Relaxed surfaces of GaVF5 (C2/c)

Miller indices refer to the conventional cell with roughly a = 7.2 Å, b = 7.4 Å, c = 7.0 Å, beta = 119.8°. A slab's termination, or an adsorbate's site, needn't be the most stable one. Unless it was free, the lattice is the bulk crystal's, which may come from another functional.

A (001) slab (40 F, 8 Ga and 8 V atoms, net moment 24 μB), relaxed in r2SCAN+U with the first 22 atoms held:
56
Lattice="5.242 0 0 0.4023 10.4763 0 0 0 27.0727" pbc="T T F"
F 0.305 2.263 11.677
F 0.507 7.501 11.677
Ga 4.033 1.257 11.972
V 1.512 3.876 11.972
Ga 4.234 6.495 11.972
V 1.713 9.114 11.972
F 2.518 0.25 12.267
F 2.719 5.488 12.267
F 5.268 5.178 12.931
F 5.469 10.417 12.931
F 3.807 2.25 13.536
F 4.008 7.488 13.536
F 1.547 3.597 14.141
F 1.749 8.835 14.141
F 1.759 1.038 14.805
F 1.961 6.276 14.805
Ga 2.823 2.513 15.1
V 0.303 5.132 15.1
Ga 3.024 7.752 15.1
V 0.504 10.371 15.1
F 3.887 3.989 15.395
F 4.088 9.227 15.395
F 1.57 9.528 7.532
F 4.056 1.234 7.951
F 4.423 3.876 8.213
F 3.931 6.467 8.214
F 1.265 6.606 8.546
F 4.433 9.125 8.56
Ga 0.04 0 8.683
Ga 5.264 5.355 8.84
V 2.695 8.131 8.789
F 1.245 1.416 8.896
V 2.861 2.621 8.899
F 1.448 4.2 9.601
F 1.554 9.454 9.966
F 4.317 0.417 10.346
F 4.57 5.322 10.532
F 2.993 2.637 11.021
F 3.188 7.743 10.978
F 4.321 6.624 16.044
F 4.083 1.465 16.09
F 1.693 2.918 16.55
F 2.164 8.038 16.724
F 0.919 10.252 17.103
F 0.526 4.998 17.44
F 3.395 10.091 18.124
Ga 1.741 3.639 18.231
V 4.295 6.495 18.163
V 4.495 0.991 18.283
Ga 1.868 9.066 18.378
F 2.88 5.003 18.551
F 0.414 7.899 18.552
F 2.975 2.392 18.804
F 0.351 2.743 18.923
F 2.969 7.738 19.138
F 0.998 10.261 19.524

A (110) slab (60 F, 12 Ga and 12 V atoms, net moment 28 μB), relaxed in r2SCAN+U with the first 36 atoms held:
84
Lattice="7.1631 0 0 3.5401 9.8682 0 0 0 29.1417" pbc="T T F"
F 3.602 0.446 11.802
F 5.372 5.38 11.802
Ga 1.811 0.849 12.141
Ga 5.393 0.849 12.141
Ga 3.582 5.783 12.141
Ga 7.163 5.783 12.141
F 7.184 1.251 12.479
F 8.954 6.185 12.479
F 2.228 2.309 13.184
F 3.998 7.243 13.184
F 4.977 2.128 13.399
F 6.747 7.062 13.399
F 7.19 4.418 13.504
F 8.96 9.352 13.504
F 3.608 4.675 13.72
F 5.378 9.609 13.72
V 1.811 3.74 14.571
V 5.393 3.74 14.571
V 3.582 8.674 14.571
V 7.163 8.674 14.571
F 7.178 2.805 15.422
F 8.948 7.74 15.422
F 3.596 3.062 15.638
F 5.366 7.996 15.638
F 4.039 0.418 15.742
F 5.809 5.352 15.742
F 6.788 0.237 15.957
F 8.559 5.171 15.957
F 1.832 1.295 16.663
F 3.602 6.229 16.663
Ga 3.623 1.697 17.001
Ga 7.205 1.697 17.001
Ga 5.393 6.632 17.001
Ga 8.975 6.632 17.001
F 5.414 2.1 17.339
F 7.184 7.034 17.339
Ga 8.605 5.103 6.973
Ga 4.107 0.406 7.234
F 5.513 9.849 7.623
F 3.556 4.887 7.669
F 8.671 6.599 8.401
F 6.909 1.661 8.475
F 3.709 2.062 8.569
F 5.525 7.058 8.634
F 1.602 3.766 8.763
F 3.248 8.648 8.779
V 3.682 3.806 9.131
F 5.665 4.008 9.122
V 5.244 8.743 9.064
F 7.396 9.009 9.072
V 7.165 2.905 9.728
V 8.941 7.865 9.752
F 1.52 1.928 10.588
F 3.305 6.772 10.554
F 5.576 2.089 10.758
F 7.434 7.101 10.778
F 5.018 9.247 10.937
F 3.283 4.255 10.964
F 7.585 4.391 10.985
F 9.352 9.248 11.039
F 4.975 8.1 18.102
F 3.201 3.089 18.157
F 7.504 3.226 18.178
F 9.308 8.102 18.205
F 3.352 0.379 18.363
F 5.21 5.391 18.384
F 0.318 0.708 18.587
F 2.102 5.552 18.554
V 3.621 4.575 19.414
V 5.385 9.483 19.39
F 5.121 3.472 20.019
V 7.104 3.674 20.011
F 6.93 8.339 20.07
V 9.082 8.606 20.077
F 2.021 3.714 20.379
F 3.915 8.7 20.362
F 5.261 0.422 20.507
F 7.077 5.418 20.573
F 2.115 0.881 20.741
F 3.877 5.82 20.667
F 7.23 2.593 21.472
F 8.813 7.499 21.519
Ga 6.679 7.074 21.907
Ga 2.181 2.378 22.169

A (001) slab (20 F, 4 Ga and 4 V atoms, net moment 12 μB), relaxed in r2SCAN+U with the first 12 atoms held:
28
Lattice="5.242 0 0 -0.2012 5.2381 0 0 0 26.4676" pbc="T T F"
F 2.556 2.898 11.013
F 2.969 0.218 11.677
V 1.311 1.362 11.972
Ga 3.831 3.981 11.972
F 4.895 2.506 12.267
F -0.135 5.065 12.931
F 2.848 3.718 13.536
F 1.588 1.408 14.141
F 4.137 1.718 14.805
V 0.102 0.106 15.1
Ga 2.622 2.725 15.1
F 1.107 3.731 15.395
F 0.825 1.018 7.601
F 3.703 3.724 8.132
F 1.065 3.859 8.468
Ga 4.921 5.075 8.668
F 3.686 0.98 8.941
V 2.239 2.341 8.855
F 0.986 1.215 9.981
F 4.805 4.335 10.433
F 3.66 4.05 16.071
F 2.344 1.694 16.651
F 0.141 0.446 17.326
V 3.884 4.182 18.146
Ga 1.48 1.56 18.297
F 0.282 2.968 18.275
F 2.471 0.067 18.777
F 2.812 2.687 19.025

A (10-1) slab (40 F, 8 Ga and 8 V atoms, net moment 24 μB), relaxed in r2SCAN+U:
56
Lattice="7.3104 0 0 0 7.5542 0 0 0 27.0031" pbc="T T F"
F 5.203 0.163 7.486
F 1.967 0.079 8.011
F 5.529 3.644 8.221
F 0.158 5.469 8.201
F 3.691 5.647 8.319
Ga 3.756 7.489 8.628
F 0.195 2.062 8.698
V 7.205 7.519 8.726
Ga 7.221 3.828 8.921
V 3.664 3.763 9.033
F 3.699 1.737 9.099
F 1.652 3.935 9.776
F 5.405 7.257 9.86
F 2.973 7.036 10.352
F 6.566 4.381 10.538
F 0.346 7.463 10.909
F 3.894 3.948 11.122
F 5.736 2.039 11.439
F 2.108 1.831 11.479
Ga 2.024 0.018 11.836
V 5.648 0.01 11.9
V 1.921 3.789 12.008
Ga 5.598 3.786 12.048
F 1.854 5.796 12.33
F 5.527 5.581 12.441
F 3.68 0.163 12.845
F 7.285 3.563 12.941
F 1.116 0.562 13.42
F 4.735 3.215 13.583
F 5.876 0.214 14.062
F 2.171 3.615 14.158
F 0.324 5.75 14.562
F 3.997 5.535 14.673
Ga 0.253 7.545 14.955
V 3.93 7.542 14.995
V 0.203 3.767 15.103
Ga 3.826 3.759 15.167
F 3.742 1.946 15.524
F 0.115 1.738 15.564
F 1.957 7.384 15.881
F 5.505 3.868 16.094
F 6.595 6.951 16.465
F 2.878 4.296 16.651
F 0.446 4.074 17.143
F 4.199 7.397 17.227
F 2.152 2.04 17.904
V 2.187 0.014 17.97
Ga 5.941 7.503 18.082
F 5.656 1.716 18.305
V 5.956 3.812 18.277
Ga 2.095 3.842 18.376
F 2.16 5.684 18.684
F 0.322 0.133 18.783
F 5.693 5.862 18.802
F 3.884 3.699 18.992
F 0.648 3.614 19.517

A (20-1) slab (30 F, 6 Ga and 6 V atoms, net moment 16 μB), relaxed in r2SCAN+U with the first 16 atoms held:
42
Lattice="7.3096 0 0 -3.4061 6.4675 0 0 0 24.8851" pbc="T T F"
F 2.703 4.87 10.337
F 0.432 3.537 10.914
F 0.553 6.168 11.49
F 2.792 2.531 11.648
V 4.74 1.551 11.822
Ga -0.618 4.785 11.822
F 6.688 0.571 11.997
F -1.788 3.401 12.154
F -1.667 6.032 12.731
F 3.371 4.699 13.307
F 0.323 4.413 13.465
V 2.098 3.146 13.639
Ga -3.26 6.38 13.639
F 3.872 1.879 13.814
F 0.824 1.592 13.971
F 5.863 0.259 14.548
F 5.092 0.957 6.591
F -1.529 3.142 7.929
Ga 4.708 1.614 8.151
F -2.65 5.805 8.163
V -0.86 4.964 8.336
F 3.483 0.243 8.539
F 0.96 4.046 8.502
F 3.462 2.823 8.843
F 1.296 1.526 9.669
F 5.623 1.214 9.753
Ga 1.965 3.231 9.904
V -3.348 6.418 9.966
F -1.599 5.181 10.246
F -1.349 2.904 15.153
F -2.419 5.704 15.252
V -0.405 4.628 15.459
Ga 4.873 1.456 15.626
F 1.44 3.755 15.571
F 3.687 0.005 15.758
F 3.763 2.503 16.623
F 6.201 0.826 16.897
V -2.866 6.076 17.134
F -1.271 4.83 17.21
F 1.511 0.898 17.918
Ga 2.043 3.182 17.858
F 3.506 4.971 18.196

A (10-2) slab (60 F, 12 Ga and 12 V atoms, net moment 36 μB), relaxed in r2SCAN+U with the first 28 atoms held:
84
Lattice="7.5542 0 0 0 12.6992 0 0 0 24.3476" pbc="T T F"
F 5.765 6.165 10.861
F 1.789 12.515 10.861
F 0.168 1.875 11.264
F 3.252 3.128 11.278
F 0.168 4.381 11.292
Ga 0 6.303 11.278
V 3.777 6.303 11.278
F 7.386 8.225 11.264
F 4.303 9.478 11.278
F 7.386 10.731 11.292
Ga 0 12.652 11.278
V 3.777 12.652 11.278
F 5.765 0.091 11.695
F 1.789 6.441 11.695
F 5.566 2.979 12.652
F 1.988 9.328 12.652
F 3.609 1.195 13.083
V 0 3.116 13.069
Ga 3.777 3.116 13.069
F 3.945 5.038 13.055
F 7.029 6.291 13.069
F 3.945 7.544 13.083
V 0 9.466 13.069
Ga 3.777 9.466 13.069
F 3.609 11.388 13.055
F 0.526 12.641 13.069
F 1.988 3.254 13.486
F 5.566 9.604 13.486
F 1.686 6.307 7.083
F 5.868 12.656 7.083
F 1.874 0.242 7.493
F 5.68 6.592 7.493
F 4.049 2.493 7.622
F 3.505 8.842 7.622
Ga 0.045 0.055 7.788
Ga 7.509 6.405 7.788
V 3.959 0.41 7.855
F 7.413 1.875 7.853
F 7.305 4.591 7.886
V 3.596 6.759 7.855
F 0.141 8.224 7.853
F 0.25 10.941 7.886
F 1.944 3.047 9.072
F 5.61 9.397 9.072
F 3.614 5.081 9.271
F 3.94 11.431 9.271
Ga 3.736 3.17 9.371
Ga 3.818 9.52 9.371
F 6.953 -0.001 9.521
V 7.516 3.189 9.484
F 0.601 6.349 9.521
V 0.039 9.539 9.484
F 3.904 1.231 9.707
F 3.65 7.581 9.707
F 5.502 3.338 9.789
F 2.052 9.687 9.789
F 7.427 1.838 14.641
F 1.725 6.081 14.558
F 0.127 8.188 14.641
F 5.83 12.431 14.558
F 4.378 3.07 14.826
F 3.176 9.42 14.826
V 3.739 6.23 14.863
V 3.816 12.58 14.863
Ga 7.513 6.249 14.977
Ga 0.041 12.599 14.977
F 7.391 4.338 15.077
F 0.163 10.688 15.077
F 1.833 0.022 15.276
F 5.721 6.372 15.276
F 3.918 1.195 16.495
V 7.373 2.66 16.493
F 3.528 4.828 16.462
F 3.636 7.544 16.495
V 0.181 9.009 16.493
F 4.027 11.178 16.462
Ga 3.732 3.015 16.56
Ga 3.822 9.364 16.56
F 7.282 0.577 16.726
F 0.272 6.927 16.726
F 1.903 2.828 16.854
F 5.651 9.177 16.854
F 5.463 3.112 17.265
F 2.091 9.462 17.265

A (100) slab (40 F, 8 Ga and 8 V atoms, net moment 24 μB), relaxed in r2SCAN+U:
56
Lattice="7.1631 0 0 0 7.5542 0 0 0 26.5903" pbc="T T F"
F 7.126 0.186 7.2
F 3.544 7.368 7.2
F 2.109 2.125 8.076
F 5.69 5.429 8.076
V 1.754 0 8.188
V 5.335 0 8.188
F 4.968 2.126 8.214
F 1.387 5.428 8.214
Ga 1.763 3.754 8.742
Ga 5.344 3.8 8.742
F 7.127 3.28 8.79
F 3.545 4.274 8.79
F 7.125 0.111 9.681
F 3.543 7.443 9.681
F 1.796 3.569 10.593
F 5.377 3.985 10.593
F 3.986 1.822 11.501
F 0.405 5.733 11.501
Ga 3.574 0.012 11.556
Ga 7.156 7.543 11.556
F 1.78 0.529 11.657
F 5.361 7.026 11.657
F 6.731 1.781 11.791
F 3.15 5.773 11.791
V 3.579 3.787 11.861
V 7.161 3.767 11.861
F 1.786 3.606 13.075
F 5.367 3.948 13.075
F 3.607 0.171 13.515
F 0.026 7.384 13.515
V 5.395 0.01 14.729
V 1.814 7.544 14.729
F 5.825 1.996 14.8
F 2.243 5.558 14.8
F 3.613 3.249 14.933
F 0.032 4.306 14.933
Ga 1.819 3.766 15.034
Ga 5.4 3.789 15.034
F 1.407 1.956 15.089
F 4.988 5.599 15.089
F 3.597 0.208 15.997
F 0.016 7.346 15.997
F 5.432 3.666 16.909
F 1.85 3.888 16.909
Ga 3.63 0.023 17.849
F 5.429 0.497 17.801
F 1.848 7.057 17.801
Ga 0.049 7.531 17.849
F 0.425 1.651 18.376
V 0.058 3.777 18.402
V 3.639 3.777 18.402
F 4.006 5.903 18.376
F 3.284 1.652 18.514
F 6.866 5.902 18.514
F 5.431 3.591 19.39
F 1.849 3.963 19.39

A (10-1) slab (80 F, 16 Ga and 16 V atoms, net moment 48 μB), relaxed in r2SCAN+U:
112
Lattice="7.5542 0 0 0 14.6207 0 0 0 27.0031" pbc="T T F"
F 7.346 0.301 7.611
F 3.989 3.855 7.601
F 3.929 7.049 7.854
F 7.371 3.525 7.972
F 1.758 8.924 8.157
F 1.888 5.403 8.297
F 0.063 11.03 8.252
F 2.045 12.968 8.295
F 3.947 0.064 8.421
F 1.842 1.859 8.363
F 5.898 9.019 8.444
Ga 0.035 1.801 8.714
Ga 3.713 5.345 8.666
V 3.8 8.935 8.703
Ga 0.103 9.287 8.825
F 3.685 11.026 8.847
F 5.587 12.751 8.786
Ga 3.781 12.912 8.825
V 0.051 13.172 8.81
V 3.798 2.123 8.923
V 7.52 5.339 8.921
F 5.82 1.874 9.235
F 5.506 5.423 9.156
F 0.108 7.482 9.589
F 0.317 0.253 10.013
F 3.426 3.907 10.015
F 3.245 6.464 10.218
F 0.51 2.781 10.348
F 0.525 9.797 10.539
F 3.488 12.964 10.679
F 3.663 9.069 10.872
F 3.584 1.45 11.028
F 0.093 5.302 11.045
F 0.197 12.533 11.019
F 5.534 7.259 11.358
F 5.709 3.456 11.546
F 5.775 10.87 11.452
F 5.588 14.309 11.49
Ga 3.746 7.277 11.797
V 7.521 7.293 11.805
Ga 7.509 3.541 11.925
V 3.718 3.56 12.023
Ga 0.01 10.923 11.983
V 3.814 11.021 12.034
V 0.025 14.479 12.021
Ga 3.83 14.455 11.989
F 1.964 7.457 12.217
F 1.812 10.989 12.4
F 2.042 14.397 12.357
F 1.72 3.679 12.454
F 7.39 1.824 12.837
F 3.89 5.592 12.77
F 7.315 9.257 12.894
F 4.05 12.864 13.109
F 4.277 8.091 13.42
F 4.353 0.847 13.47
F 6.978 4.373 13.533
F 7.054 11.75 13.583
F 7.281 6.976 13.894
F 4.017 10.584 14.109
F 3.941 3.396 14.166
F 7.441 14.249 14.233
F 2.057 1.54 14.549
F 1.735 5.444 14.646
F 1.966 8.852 14.603
F 1.813 12.384 14.786
V 0.059 1.66 14.98
V 3.752 5.362 14.982
Ga 7.501 5.386 15.014
V 7.517 8.82 14.969
Ga 3.768 8.917 15.02
Ga 3.823 1.679 15.078
V 3.81 12.548 15.198
Ga 0.032 12.564 15.206
F 5.622 1.764 15.457
F 5.743 5.531 15.513
F 5.556 8.97 15.551
F 5.797 12.582 15.645
F 0.194 3.77 15.975
F 3.58 7.307 15.984
F 3.685 14.539 15.958
F 0.114 10.771 16.131
F 0.289 6.876 16.324
F 3.252 10.043 16.464
F 3.267 2.439 16.655
F 0.532 13.377 16.785
F 0.351 1.313 16.989
F 3.46 4.967 16.99
F 3.669 12.359 17.414
F 5.511 3.346 17.768
F 5.825 14.417 17.847
V 7.533 3.096 18.08
V 3.811 14.501 18.082
V 3.726 6.668 18.193
Ga 7.55 6.928 18.178
F 5.744 7.09 18.218
F 0.092 8.815 18.157
Ga 3.674 10.553 18.178
Ga 3.742 3.418 18.289
V 7.531 10.905 18.3
Ga 0.064 14.495 18.337
F 1.935 3.361 18.64
F 7.384 5.156 18.582
F 5.433 10.822 18.559
F 1.732 6.873 18.708
F 1.889 14.437 18.706
F 3.714 8.81 18.752
F 2.02 10.916 18.846
F 3.96 1.694 19.031
F 7.402 12.791 19.149
F 7.342 1.364 19.402
F 3.986 4.919 19.392
